Relaxed structures from a DFT study of gaseous SiMe3(tBu); name: (tert-butyl)trimethylsilane

They can include metastable forms and fragments. An ion may have rearranged or come apart. Learned potentials proposed many of the starting structures.

The neutral form of SiMe3(tBu) (7 C, 18 H and 1 Si atoms, singlet), relaxed in ωB97X-D3(BJ):
26
pbc="F F F"
Si 0.81 0.327 -0.142
C 2.008 -1.058 -0.552
H 3.017 -0.648 -0.723
H 2.081 -1.79 0.267
H 1.71 -1.598 -1.465
C 1.427 1.221 1.389
H 2.433 1.632 1.207
H 1.496 0.545 2.256
H 0.77 2.061 1.664
C 0.78 1.54 -1.574
H 0.443 1.061 -2.507
H 0.114 2.394 -1.372
H 1.791 1.941 -1.752
C -0.887 -1.354 1.345
C -0.926 -0.374 0.162
C -1.897 0.773 0.484
C -1.411 -1.113 -1.095
H -0.556 -0.862 2.274
H -0.206 -2.2 1.153
H -1.891 -1.775 1.535
H -2.914 0.381 0.667
H -1.966 1.495 -0.346
H -1.59 1.327 1.387
H -1.462 -0.443 -1.969
H -2.424 -1.526 -0.936
H -0.749 -1.955 -1.355

The cation of SiMe3(tBu) (7 C, 18 H and 1 Si atoms, charge +1, doublet), relaxed in ωB97X-D3(BJ):
26
pbc="F F F"
Si -0.871 -0.449 -0.423
C -0.673 -0.128 -2.228
H -1.475 -0.7 -2.73
H 0.283 -0.488 -2.634
H -0.808 0.931 -2.489
C -2.252 0.468 0.384
H -3.176 0.143 -0.128
H -2.182 1.558 0.262
H -2.359 0.222 1.449
C -0.715 -2.218 0.074
H 0.096 -2.738 -0.454
H -0.597 -2.357 1.158
H -1.666 -2.702 -0.214
C 0.608 0.526 1.933
C 0.973 0.502 0.473
C 0.988 1.831 -0.233
C 2.037 -0.482 0.067
H 1.516 0.845 2.483
H -0.186 1.25 2.164
H 0.34 -0.465 2.328
H 1.243 1.746 -1.298
H 1.78 2.438 0.249
H 0.052 2.395 -0.114
H 2.069 -0.66 -1.018
H 1.962 -1.438 0.603
H 3.01 -0.027 0.337
